Relaxed structures from a DFT study of these cases:
- Fe on In's site with added H near the interface of amorphous Al2O3 on bixbyite In2O3(001)
- Fe on In's site near the interface of amorphous Al2O3 on bixbyite In2O3(001)

They can include metastable forms and reference structures, such as a clean host or a free molecule. Learned potentials proposed many of the starting structures, and made any amorphous part.

A periodic cell (Al44FeHIn47O138, charge +3, net moment 1 μB), relaxed in r2SCAN:
231
Lattice="10.1571 0 0 0 10.1571 0 0 0 26.5713" pbc="T T T"
O 9.676 3.212 0
O 6.702 4.122 0.066
O 2.129 4.558 0.168
O 3.903 9.36 0.327
In 0.19 4.963 0.986
In 2.64 7.728 0.963
In 0.221 9.795 1.063
In 7.96 2.716 1.163
In 2.758 2.775 1.169
In 5.305 5.405 1.163
In 7.625 7.72 1.169
In 5.274 0.509 1.284
O 9.332 1.225 2.092
O 1.212 6.413 2.133
O 6.34 9.084 2.142
O 4.26 3.988 2.211
O 4.004 6.756 2.312
O 1.724 9.138 2.422
O 3.679 1.314 2.55
O 8.824 4.156 2.495
O 6.768 6.293 2.509
O 9.09 8.634 2.488
O 6.536 1.727 2.603
O 1.421 3.62 2.599
In 7.853 0.116 3.331
In 2.69 5.216 3.294
In 5.53 7.725 3.646
In 10.03 2.694 3.66
In 0.498 7.742 3.662
In 4.949 2.659 3.755
In 2.676 0.148 3.982
In 7.816 5.218 4.043
O 4.035 8.716 4.736
O 1.383 1.733 4.833
O 6.467 3.673 4.836
O 8.777 1.286 4.866
O 3.679 4.131 4.91
O 1.754 6.333 4.871
O 9.13 6.799 4.863
O 6.812 9.183 4.854
O 6.353 6.43 5.249
O 1.276 9.114 5.218
O 4.119 1.333 5.285
O 9.246 4.033 5.282
In 0.183 0.531 6.194
In 2.724 2.707 6.235
In 7.803 2.691 6.216
In 5.239 4.895 6.233
In 0.198 5.572 6.23
In 2.721 7.769 6.175
In 7.762 7.777 6.207
In 5.256 9.963 6.186
O 9.187 9.168 7.133
O 6.358 1.362 7.186
O 4.124 6.435 7.201
O 1.3 4.052 7.285
O 3.673 9.2 7.531
O 1.731 1.288 7.59
O 6.841 4.123 7.573
O 1.381 6.835 7.626
O 6.444 8.745 7.628
O 9.121 1.757 7.689
O 4.041 3.679 7.712
O 8.814 6.396 7.706
In 7.761 0.169 8.397
In 2.692 5.266 8.45
In 10.034 7.911 8.63
In 4.895 7.791 8.733
In 0.522 2.687 8.783
In 5.602 2.692 8.77
In 2.715 0.158 9.082
In 7.774 5.227 9.101
O 4.025 1.751 9.918
O 6.46 6.828 9.854
O 1.339 8.746 9.885
O 8.753 9.121 9.91
O 6.826 1.264 9.961
O 3.678 6.364 9.96
O 9.31 3.656 10.094
O 1.576 4.293 10.129
O 6.44 4.052 10.325
O 4.103 9.147 10.307
O 1.278 1.341 10.357
O 9.077 6.098 10.751
In 5.171 0.559 11.339
In 2.682 2.665 11.333
In 7.817 2.686 11.31
In 5.265 5.588 11.295
In 2.701 7.789 11.261
In 7.623 7.923 11.303
In 0.132 9.973 11.335
Fe 0.209 4.699 11.388
H 8.488 5.74 11.458
O 4.109 4.027 12.145
O 1.102 6.19 12.247
O 6.22 9.169 12.278
O 9.173 1.372 12.401
O 6.411 1.85 12.635
O 1.228 3.636 12.604
O 8.908 4.259 12.58
O 6.831 6.354 12.586
O 9.075 8.766 12.641
O 4.006 6.858 12.676
O 1.675 9.059 12.655
O 3.572 1.302 12.839
In 2.698 5.264 13.348
In 7.645 0.152 13.479
In 0.386 7.651 13.799
In 4.89 2.738 13.875
In 9.969 2.721 13.967
In 5.456 7.749 13.983
In 7.862 5.328 14.191
In 2.511 0.041 14.287
O 3.728 4.228 14.783
O 8.897 6.99 14.893
O 6.954 8.948 14.88
O 4.12 9.062 15.019
O 1.057 1.434 15.08
O 6.696 3.587 15.06
O 5.789 1.246 15.171
O 8.66 1.153 15.201
O 6.045 6.124 15.234
O 2.038 6.334 15.162
O 9.324 4.177 15.344
O 1.05 8.931 15.401
Al 7.226 2.021 15.794
Al 7.989 8.099 15.959
Al 4.74 0.182 16.088
Al 10.122 0.188 16.112
O 3.319 1.209 16.285
Al 6.016 4.736 16.276
Al 3.041 4.946 16.273
O 1.577 3.911 16.426
Al 1.664 7.341 16.641
Al 1.891 2.131 16.77
Al 0.024 4.787 16.769
O 9.104 9.087 16.931
O 4.597 4.096 17.11
O 0.127 6.522 17.225
O 7.03 7.604 17.336
O 7.468 4.871 17.373
O 0.588 1.12 17.541
O 7.277 2.104 17.544
O 2.955 6.226 17.549
O 5.61 9.951 17.533
O 1.417 8.57 17.956
O 9.76 3.97 18.382
Al 7.489 6.305 18.395
Al 9.828 8.138 18.354
O 2.394 2.836 18.51
Al 7.994 3.474 18.454
Al 5.856 8.384 18.507
Al 4.124 3.235 18.581
Al 6.49 0.857 18.706
O 4.146 8.166 18.925
Al 0.708 0.732 19.289
Al 3.663 6.395 19.292
O 6.005 6.546 19.275
Al 2.552 8.767 19.271
O 4.973 1.837 19.363
O 8.786 6.96 19.44
Al 1.07 3.599 19.481
O 6.81 9.428 19.576
O 9.72 9.532 19.622
O 6.879 3.967 19.707
O 4.175 4.606 19.677
O 2.41 0.291 19.752
O 7.681 1.489 19.994
O 2.116 7.263 20.091
O 0.255 2.194 20.227
O 1.798 4.737 20.633
Al 5.865 5.323 20.604
Al 8.208 9.885 20.65
Al 3.906 1.021 20.759
Al 6.477 2.593 20.9
O 4.321 6.352 21.18
Al 8.463 6.818 21.245
Al 1.496 6.326 21.446
O 3.063 2.439 21.522
Al 3.593 4.236 21.486
O 5.537 1.221 21.706
Al 9.297 2.313 21.664
O 5.404 3.947 21.772
O 7.178 5.761 21.763
O 7.874 8.421 21.792
O 3.704 9.496 21.752
O 9.119 0.572 22.042
O 9.949 6.152 21.968
O 7.767 3.033 22.06
Al 3.96 7.743 22.179
O 0.197 3.396 22.633
O 2.318 7.312 22.732
Al 1.892 2.8 22.933
O 1.458 0.928 22.972
Al 6.835 4.236 23.075
O 2.808 4.465 23.081
Al 2.909 10.133 23.192
Al 6.973 8.338 23.34
Al 10.119 0.054 23.404
Al 5.704 1.17 23.446
Al 9.881 4.979 23.397
O 5.225 7.828 23.47
O 0.063 8.542 23.95
O 6.895 10.039 24
O 4.097 0.879 24.125
O 6.178 2.712 24.121
O 8.318 4.707 24.135
O 5.914 5.344 24.258
O 0.854 5.818 24.509
O 7.867 7.334 24.46
Al 1.717 7.604 24.475
O 2.531 9.233 24.613
O 1.745 2.995 24.71
O 9.482 1.034 24.805
Al 2.473 4.78 24.948
Al 4.913 6.681 24.866
O 3.184 6.673 25.257
Al 7.899 0.395 25.393
Al 7.43 5.699 25.367
Al 9.394 7.764 25.392
Al 0.502 2.165 25.603
O 4.301 4.393 25.601
Al 3.239 0.368 25.74
Al 5.535 3.02 25.721
O 6.025 6.81 26.31
O 0.879 8.008 26.299
O 8.574 9.17 26.328
O 6.879 1.358 26.432
O 4.276 1.885 26.472
O 8.798 6.325 26.544
O 1.615 1.061 26.554

A periodic cell (Al44FeHIn47O138, charge +3, net moment 1 μB), relaxed in r2SCAN:
231
Lattice="10.1571 0 0 0 10.1571 0 0 0 26.5713" pbc="T T T"
O 6.703 4.122 0.064
O 2.129 4.548 0.167
O 3.909 9.358 0.32
In 0.19 4.96 0.985
In 2.647 7.726 0.953
In 0.225 9.798 1.058
In 7.966 2.717 1.163
In 2.76 2.771 1.172
In 5.309 5.406 1.163
In 7.626 7.721 1.169
In 5.279 0.507 1.282
O 9.34 1.229 2.096
O 1.222 6.409 2.121
O 6.341 9.084 2.147
O 4.267 3.985 2.207
O 4.008 6.756 2.31
O 1.733 9.138 2.414
O 8.831 4.153 2.495
O 6.77 6.292 2.504
O 9.096 8.642 2.474
O 3.687 1.312 2.551
O 6.545 1.727 2.6
O 1.428 3.616 2.608
In 7.861 0.117 3.329
In 2.697 5.216 3.288
In 0.508 7.742 3.64
In 4.965 2.66 3.749
In 10.038 2.687 3.67
In 5.531 7.723 3.651
In 2.685 0.141 3.981
In 7.818 5.219 4.04
O 4.038 8.714 4.747
O 1.387 1.713 4.842
O 6.477 3.668 4.845
O 9.134 6.808 4.812
O 8.786 1.27 4.881
O 3.697 4.133 4.902
O 1.764 6.335 4.864
O 6.819 9.19 4.854
O 6.357 6.435 5.243
O 1.276 9.102 5.208
O 4.145 1.329 5.28
O 9.25 4.027 5.279
In 0.18 0.486 6.21
In 2.752 2.699 6.207
In 7.812 2.685 6.225
In 5.247 4.902 6.231
In 0.191 5.59 6.199
In 2.71 7.771 6.186
In 7.789 7.803 6.192
In 5.269 9.959 6.198
O 6.383 1.349 7.207
O 1.323 4.061 7.239
O 4.128 6.439 7.205
O 9.216 9.142 7.213
O 3.671 9.201 7.536
O 1.768 1.271 7.57
O 6.834 4.116 7.588
O 8.756 6.386 7.573
O 1.364 6.819 7.627
O 6.447 8.744 7.637
O 9.139 1.77 7.705
O 4.041 3.675 7.714
In 7.783 0.146 8.444
In 2.695 5.281 8.443
In 0.598 2.692 8.676
In 4.888 7.808 8.74
In 5.598 2.676 8.771
In 9.986 7.739 8.761
In 2.701 0.141 9.093
In 7.694 5.343 9.057
O 4.014 1.738 9.934
O 6.433 6.85 9.88
O 1.328 8.749 9.886
O 6.816 1.28 9.989
O 3.673 6.37 9.961
O 8.732 9.077 9.965
O 1.546 4.34 10.111
O 6.456 4.082 10.315
O 9.29 6.04 10.339
O 4.081 9.138 10.319
O 1.241 1.366 10.361
O 9.482 3.28 10.361
H 9.948 2.556 10.845
In 2.679 2.669 11.344
In 5.234 5.601 11.307
In 2.668 7.782 11.268
In 0.121 9.941 11.336
In 5.169 0.507 11.35
In 7.665 2.736 11.407
Fe 0.17 4.798 11.366
In 7.724 7.756 11.358
O 4.11 4.021 12.149
O 1.074 6.249 12.215
O 6.27 9.12 12.251
O 9.157 1.395 12.397
O 8.917 4.351 12.542
O 1.235 3.661 12.608
O 6.765 6.341 12.63
O 6.358 1.804 12.689
O 3.966 6.856 12.687
O 9.097 8.738 12.672
O 1.667 9.075 12.666
O 3.554 1.299 12.848
In 2.655 5.26 13.341
In 7.657 0.111 13.466
In 0.406 7.643 13.841
In 4.845 2.727 13.912
In 9.984 2.737 13.961
In 5.444 7.747 13.978
In 7.857 5.345 14.184
In 2.498 0.045 14.298
O 3.713 4.254 14.781
O 8.882 7.002 14.904
O 6.93 8.958 14.893
O 6.691 3.59 15.049
O 4.108 9.06 15.021
O 1.042 1.444 15.089
O 1.988 6.352 15.148
O 8.647 1.147 15.19
O 5.756 1.263 15.206
O 9.321 4.186 15.327
O 6.04 6.137 15.256
O 1.046 8.947 15.425
Al 7.215 2.018 15.786
Al 7.97 8.104 15.967
Al 4.723 0.174 16.1
Al 10.104 0.195 16.117
O 3.298 1.203 16.29
Al 6.015 4.736 16.273
Al 3.035 4.944 16.28
O 1.567 3.916 16.426
Al 1.651 7.347 16.651
Al 1.874 2.133 16.774
Al 0.012 4.792 16.766
O 9.089 9.092 16.937
O 4.591 4.093 17.107
O 0.116 6.524 17.231
O 7.467 4.868 17.373
O 7.024 7.608 17.35
O 0.573 1.123 17.548
O 7.274 2.101 17.54
O 2.95 6.234 17.538
O 5.597 9.947 17.543
O 1.404 8.568 17.972
O 9.754 3.967 18.378
Al 7.479 6.301 18.399
Al 9.812 8.14 18.359
O 2.386 2.838 18.507
Al 7.989 3.469 18.455
Al 5.849 8.384 18.515
Al 4.118 3.233 18.579
Al 6.485 0.857 18.704
O 4.138 8.165 18.93
Al 0.698 0.73 19.293
Al 3.663 6.396 19.291
O 5.992 6.542 19.277
Al 2.544 8.765 19.282
O 4.967 1.838 19.363
O 8.776 6.958 19.445
Al 1.062 3.598 19.48
O 6.801 9.431 19.584
O 9.71 9.532 19.628
O 6.873 3.968 19.705
O 4.167 4.606 19.673
O 2.402 0.291 19.756
O 7.676 1.492 19.99
O 2.116 7.256 20.096
O 0.249 2.194 20.229
O 1.79 4.732 20.633
Al 5.86 5.321 20.606
Al 8.2 9.886 20.654
Al 3.901 1.021 20.758
Al 6.471 2.593 20.898
O 4.316 6.346 21.185
Al 8.459 6.817 21.25
O 3.06 2.438 21.521
Al 3.588 4.236 21.483
Al 1.493 6.32 21.452
O 5.533 1.22 21.705
Al 9.291 2.313 21.666
O 5.398 3.945 21.771
O 7.173 5.759 21.764
O 7.869 8.42 21.795
O 3.7 9.493 21.75
O 9.111 0.573 22.044
O 9.945 6.15 21.971
O 7.761 3.034 22.059
Al 3.956 7.74 22.18
O 0.193 3.394 22.636
O 2.315 7.311 22.735
Al 1.888 2.799 22.929
O 1.455 0.925 22.967
Al 6.831 4.236 23.075
O 2.801 4.467 23.078
Al 2.906 10.13 23.19
Al 6.968 8.338 23.342
Al 10.116 0.053 23.402
Al 5.701 1.17 23.445
Al 9.878 4.977 23.4
O 5.22 7.827 23.471
O 0.06 8.541 23.948
O 6.891 10.039 24
O 4.094 0.878 24.121
O 6.176 2.711 24.12
O 8.314 4.705 24.135
O 5.911 5.344 24.258
O 0.853 5.814 24.51
O 7.865 7.333 24.459
Al 1.713 7.604 24.477
O 2.529 9.233 24.613
O 1.747 2.99 24.706
O 9.482 1.034 24.804
Al 2.471 4.776 24.948
Al 4.91 6.679 24.867
O 3.181 6.673 25.262
Al 7.898 0.396 25.39
Al 7.428 5.698 25.367
Al 9.391 7.765 25.391
Al 0.504 2.164 25.601
O 4.299 4.391 25.599
Al 3.241 0.369 25.737
Al 5.535 3.019 25.721
O 6.024 6.811 26.309
O 0.877 8.008 26.295
O 8.571 9.171 26.324
O 6.881 1.36 26.431
O 4.278 1.883 26.471
O 8.798 6.325 26.543
O 1.617 1.06 26.553
O 9.678 3.211 26.567

A periodic cell (Al44FeHIn47O138, charge +3, net moment 1 μB), relaxed in r2SCAN:
231
Lattice="10.1571 0 0 0 10.1571 0 0 0 26.5713" pbc="T T T"
O 6.709 4.128 0.064
O 2.133 4.554 0.166
O 3.909 9.361 0.323
In 0.195 4.962 0.993
In 2.646 7.734 0.967
In 0.225 9.804 1.064
In 7.966 2.721 1.167
In 2.764 2.778 1.175
In 5.31 5.409 1.165
In 7.63 7.724 1.171
In 5.276 0.511 1.29
O 9.336 1.233 2.095
O 1.223 6.415 2.127
O 6.343 9.086 2.144
O 4.266 3.99 2.213
O 4.01 6.758 2.312
O 1.73 9.145 2.418
O 8.831 4.157 2.494
O 6.773 6.295 2.502
O 9.097 8.645 2.476
O 3.681 1.317 2.552
O 6.539 1.73 2.602
O 1.425 3.621 2.606
In 7.858 0.118 3.334
In 2.696 5.219 3.3
In 10.034 2.692 3.673
In 0.505 7.744 3.651
In 5.534 7.725 3.652
In 4.951 2.661 3.761
In 2.677 0.153 3.987
In 7.819 5.219 4.04
O 4.035 8.72 4.738
O 1.378 1.724 4.847
O 6.471 3.672 4.838
O 9.134 6.801 4.816
O 8.78 1.275 4.878
O 3.684 4.133 4.916
O 1.759 6.337 4.873
O 6.819 9.183 4.855
O 6.357 6.431 5.238
O 1.274 9.113 5.209
O 4.12 1.336 5.288
O 9.247 4.027 5.28
In 0.175 0.497 6.216
In 2.72 2.708 6.236
In 7.799 2.689 6.223
In 5.253 4.902 6.236
In 0.188 5.584 6.218
In 2.711 7.783 6.185
In 7.787 7.777 6.199
In 5.259 9.961 6.186
O 6.355 1.357 7.192
O 4.138 6.451 7.191
O 9.215 9.128 7.191
O 1.294 4.057 7.294
O 3.678 9.208 7.536
O 1.725 1.297 7.595
O 6.833 4.116 7.592
O 8.773 6.372 7.592
O 1.375 6.839 7.627
O 6.447 8.738 7.624
O 9.109 1.745 7.69
O 4.031 3.688 7.713
In 7.771 0.14 8.393
In 2.703 5.299 8.413
In 4.913 7.799 8.738
In 0.493 2.698 8.759
In 5.588 2.697 8.768
In 9.998 7.776 8.754
In 2.712 0.168 9.078
In 7.82 5.24 9.1
O 6.809 1.252 9.944
O 4.006 1.765 9.945
O 3.685 6.379 9.947
O 6.479 6.819 9.869
O 1.345 8.788 9.883
O 8.745 9.156 9.951
O 9.277 3.702 10.051
O 1.552 4.423 10.124
O 6.446 4.055 10.341
O 4.106 9.153 10.309
O 1.248 1.4 10.355
O 9.352 6.268 10.374
In 7.819 2.651 11.232
Fe 0.21 4.902 11.212
In 5.18 0.539 11.331
In 5.251 5.593 11.274
In 2.689 7.802 11.254
In 7.723 7.827 11.31
In 0.137 9.994 11.315
In 2.636 2.67 11.367
H 8.125 5.201 12.038
O 4.069 4.039 12.126
O 1.141 6.306 12.204
O 6.266 9.136 12.255
O 9.183 1.453 12.412
O 8.813 4.596 12.405
O 6.424 1.856 12.617
O 1.142 3.711 12.583
O 6.854 6.302 12.6
O 4.016 6.863 12.672
O 9.096 8.802 12.659
O 1.684 9.113 12.656
O 3.573 1.319 12.852
In 2.664 5.275 13.328
In 7.647 0.157 13.459
In 0.406 7.681 13.792
In 4.896 2.757 13.851
In 10.048 2.691 13.982
In 5.46 7.768 13.963
In 2.535 0.039 14.29
In 7.846 5.384 14.316
O 3.733 4.249 14.762
O 8.908 7.045 14.91
O 6.949 8.971 14.882
O 4.135 9.068 15.021
O 1.088 1.416 15.103
O 6.705 3.605 15.067
O 8.68 1.165 15.195
O 5.791 1.264 15.158
O 2.024 6.328 15.159
O 9.367 4.2 15.271
O 6.019 6.144 15.264
O 1.068 8.926 15.418
Al 7.233 2.024 15.782
Al 7.992 8.147 15.973
Al 4.759 0.19 16.087
Al 10.145 0.186 16.127
O 3.34 1.21 16.312
Al 5.993 4.737 16.289
Al 3.035 4.95 16.255
O 1.58 3.896 16.409
Al 1.657 7.343 16.639
Al 1.912 2.126 16.793
Al 0.039 4.785 16.751
O 9.112 9.111 16.949
O 4.581 4.09 17.106
O 0.122 6.516 17.218
O 7.05 7.614 17.341
O 7.477 4.873 17.356
O 7.279 2.107 17.533
O 2.946 6.221 17.542
O 5.629 9.949 17.528
O 0.601 1.122 17.553
O 1.415 8.565 17.964
O 9.763 3.963 18.358
Al 7.507 6.306 18.391
Al 9.831 8.146 18.368
O 2.394 2.845 18.513
Al 7.997 3.469 18.451
Al 5.864 8.381 18.513
Al 4.123 3.237 18.584
Al 6.495 0.86 18.703
O 4.148 8.161 18.915
Al 0.711 0.738 19.302
Al 3.648 6.394 19.29
O 6.024 6.552 19.271
Al 2.559 8.771 19.271
O 4.975 1.839 19.358
O 8.799 6.963 19.443
Al 1.068 3.607 19.479
O 6.81 9.436 19.583
O 9.723 9.538 19.632
O 6.882 3.977 19.696
O 4.179 4.613 19.671
O 2.415 0.295 19.752
O 7.685 1.501 19.982
O 2.118 7.268 20.093
O 0.255 2.204 20.227
O 1.8 4.746 20.624
Al 5.87 5.334 20.6
Al 8.209 9.893 20.655
Al 3.914 1.025 20.761
Al 6.482 2.603 20.896
O 4.326 6.36 21.173
Al 8.469 6.824 21.25
O 3.069 2.445 21.515
Al 3.599 4.24 21.483
Al 1.501 6.33 21.453
O 5.546 1.228 21.703
Al 9.303 2.322 21.671
O 3.711 9.501 21.749
O 5.409 3.954 21.764
O 7.183 5.766 21.759
O 7.879 8.427 21.793
O 9.119 0.581 22.043
O 9.954 6.156 21.97
O 7.772 3.044 22.053
Al 3.967 7.748 22.179
O 0.204 3.404 22.632
O 2.325 7.32 22.731
Al 1.898 2.805 22.931
O 1.463 0.931 22.962
Al 6.839 4.243 23.077
O 2.811 4.472 23.073
Al 2.913 10.135 23.19
Al 6.978 8.344 23.343
Al 10.123 0.059 23.404
Al 5.709 1.176 23.444
Al 9.886 4.984 23.401
O 5.231 7.834 23.468
O 0.067 8.547 23.947
O 6.9 10.046 23.998
O 4.1 0.884 24.119
O 6.183 2.717 24.116
O 8.322 4.71 24.134
O 5.918 5.35 24.255
O 0.864 5.82 24.506
O 7.873 7.338 24.458
Al 1.722 7.608 24.48
O 2.537 9.238 24.611
O 1.753 2.996 24.705
O 9.488 1.043 24.801
Al 2.481 4.783 24.949
Al 4.92 6.686 24.865
O 3.191 6.671 25.251
Al 7.904 0.405 25.391
Al 7.434 5.701 25.37
Al 9.398 7.771 25.393
Al 0.51 2.171 25.603
O 4.305 4.385 25.598
Al 3.244 0.374 25.74
Al 5.547 3.014 25.724
O 6.029 6.814 26.308
O 0.886 8.011 26.293
O 8.578 9.179 26.324
O 6.88 1.372 26.424
O 4.281 1.884 26.472
O 8.804 6.331 26.542
O 1.619 1.064 26.552
O 9.68 3.217 26.568

A periodic cell (Al44FeHIn47O138, charge +3, net moment 1 μB), relaxed in r2SCAN:
231
Lattice="10.1571 0 0 0 10.1571 0 0 0 26.5713" pbc="T T T"
O 6.706 4.126 0.065
O 2.13 4.55 0.169
O 3.908 9.359 0.324
In 0.193 4.96 0.995
In 2.645 7.731 0.969
In 0.225 9.8 1.065
In 7.965 2.718 1.168
In 2.763 2.774 1.176
In 5.309 5.406 1.168
In 7.629 7.722 1.173
In 5.276 0.508 1.291
O 9.337 1.229 2.093
O 1.222 6.412 2.128
O 6.342 9.084 2.145
O 4.267 3.986 2.212
O 4.01 6.755 2.314
O 1.73 9.142 2.42
O 8.831 4.154 2.493
O 6.773 6.292 2.505
O 9.098 8.64 2.478
O 3.683 1.313 2.554
O 6.54 1.726 2.603
O 1.426 3.618 2.607
In 7.86 0.115 3.334
In 2.697 5.215 3.3
In 10.037 2.686 3.671
In 0.505 7.742 3.653
In 5.536 7.721 3.654
In 4.954 2.659 3.762
In 2.68 0.148 3.99
In 7.819 5.215 4.041
O 4.038 8.715 4.738
O 1.383 1.72 4.847
O 6.474 3.669 4.838
O 9.135 6.799 4.822
O 8.787 1.269 4.875
O 3.688 4.131 4.914
O 1.76 6.333 4.871
O 6.824 9.177 4.854
O 6.358 6.429 5.244
O 1.278 9.108 5.213
O 4.126 1.333 5.291
O 9.251 4.024 5.273
In 0.182 0.497 6.219
In 2.724 2.708 6.235
In 7.813 2.687 6.218
In 5.252 4.899 6.239
In 0.191 5.578 6.216
In 2.714 7.771 6.184
In 7.79 7.776 6.205
In 5.268 9.959 6.184
O 6.377 1.348 7.184
O 4.13 6.438 7.201
O 9.22 9.126 7.194
O 1.296 4.052 7.276
O 3.681 9.198 7.526
O 1.731 1.298 7.598
O 6.848 4.118 7.58
O 8.777 6.364 7.606
O 1.375 6.83 7.631
O 6.455 8.744 7.625
O 9.125 1.745 7.69
O 4.035 3.683 7.718
In 7.786 0.142 8.409
In 2.684 5.281 8.437
In 5.623 2.692 8.739
In 4.921 7.79 8.722
In 9.995 7.762 8.746
In 0.503 2.711 8.767
In 2.71 0.152 9.06
In 7.815 5.23 9.113
O 6.487 6.817 9.848
O 4.055 1.73 9.886
O 1.35 8.765 9.876
O 8.753 9.12 9.949
O 6.842 1.273 9.957
O 9.229 3.693 10.033
O 3.681 6.379 9.955
O 1.536 4.36 10.124
O 6.393 4.054 10.323
O 4.117 9.154 10.29
O 1.264 1.387 10.366
O 9.334 6.243 10.437
In 2.777 2.707 11.241
In 2.71 7.819 11.233
In 5.219 0.522 11.311
In 7.777 2.723 11.3
Fe 0.07 4.822 11.276
In 5.273 5.617 11.259
In 7.756 7.764 11.32
In 0.135 9.958 11.306
H 0.526 2.579 11.896
O 4.061 4.09 12.152
O 6.296 9.135 12.233
O 1.1 6.109 12.343
O 9.177 1.409 12.391
O 0.987 3.302 12.381
O 8.877 4.371 12.493
O 6.407 1.847 12.642
O 6.769 6.374 12.617
O 4.022 6.928 12.655
O 9.111 8.766 12.661
O 1.679 9.059 12.651
O 3.575 1.32 12.802
In 7.663 0.131 13.436
In 2.784 5.386 13.382
In 0.394 7.642 13.806
In 4.87 2.726 13.871
In 5.491 7.785 13.957
In 9.877 2.69 14.08
In 7.842 5.36 14.149
In 2.515 0.05 14.263
O 3.653 4.178 14.774
O 8.882 7.004 14.891
O 6.963 8.984 14.891
O 4.119 9.067 14.999
O 1.042 1.419 15.09
O 6.694 3.588 15.051
O 8.636 1.166 15.199
O 5.74 1.255 15.184
O 6.012 6.125 15.228
O 2.083 6.341 15.2
O 9.315 4.233 15.32
O 1.063 8.92 15.409
Al 7.18 2.008 15.793
Al 7.987 8.111 15.965
Al 4.716 0.17 16.099
Al 10.144 0.165 16.13
O 3.292 1.191 16.296
Al 6.027 4.744 16.274
Al 3.021 4.936 16.285
O 1.544 3.904 16.425
Al 1.665 7.343 16.663
Al 1.882 2.131 16.784
Al 0.005 4.798 16.78
O 9.105 9.091 16.941
O 4.593 4.1 17.093
O 0.117 6.531 17.222
O 7.032 7.601 17.337
O 7.475 4.869 17.375
O 7.255 2.101 17.54
O 5.592 9.936 17.541
O 0.582 1.121 17.553
O 2.916 6.197 17.584
O 1.417 8.574 17.969
O 9.75 3.967 18.384
Al 7.507 6.307 18.399
Al 9.828 8.144 18.37
O 2.394 2.85 18.505
Al 7.984 3.459 18.463
Al 5.853 8.365 18.524
Al 4.128 3.242 18.577
Al 6.475 0.852 18.706
O 4.137 8.138 18.932
Al 0.705 0.737 19.302
Al 3.606 6.38 19.316
O 6.045 6.565 19.303
Al 2.555 8.773 19.287
O 4.964 1.837 19.358
O 8.803 6.963 19.447
Al 1.069 3.607 19.482
O 6.805 9.431 19.58
O 9.717 9.539 19.629
O 6.87 3.97 19.706
O 4.183 4.611 19.672
O 2.41 0.3 19.753
O 7.676 1.498 19.982
O 2.093 7.279 20.11
O 0.256 2.203 20.231
O 1.803 4.754 20.62
Al 5.867 5.331 20.605
Al 8.203 9.89 20.654
Al 3.905 1.029 20.762
Al 6.477 2.599 20.902
O 4.305 6.348 21.182
Al 8.461 6.82 21.252
O 3.062 2.448 21.518
Al 3.598 4.243 21.49
Al 1.49 6.33 21.468
O 5.537 1.226 21.704
Al 9.3 2.32 21.674
O 3.702 9.497 21.749
O 5.404 3.951 21.773
O 7.178 5.76 21.77
O 7.872 8.424 21.793
O 9.116 0.578 22.041
O 9.945 6.151 21.978
O 7.768 3.038 22.058
Al 3.959 7.744 22.185
O 0.201 3.403 22.634
O 2.318 7.319 22.742
Al 1.894 2.804 22.933
O 1.458 0.929 22.963
Al 6.836 4.24 23.08
O 2.802 4.473 23.076
Al 2.907 10.132 23.192
Al 6.973 8.34 23.345
Al 10.118 0.057 23.405
Al 5.704 1.172 23.446
Al 9.88 4.981 23.409
O 5.225 7.829 23.471
O 0.061 8.545 23.95
O 6.895 10.043 23.999
O 4.096 0.881 24.119
O 6.179 2.713 24.119
O 8.317 4.704 24.14
O 5.914 5.346 24.259
O 0.858 5.818 24.512
O 7.869 7.334 24.46
Al 1.717 7.608 24.488
O 2.532 9.237 24.615
O 1.749 2.993 24.707
O 9.484 1.041 24.802
Al 4.915 6.681 24.87
Al 2.476 4.781 24.953
O 3.186 6.67 25.259
Al 7.901 0.402 25.392
Al 7.43 5.697 25.375
Al 9.393 7.768 25.394
Al 0.507 2.168 25.605
O 4.303 4.385 25.599
Al 3.242 0.372 25.742
Al 5.543 3.014 25.725
O 6.027 6.811 26.311
O 0.882 8.009 26.295
O 8.574 9.176 26.325
O 6.878 1.369 26.426
O 4.279 1.882 26.473
O 8.8 6.329 26.545
O 1.617 1.062 26.554
O 9.677 3.215 26.568
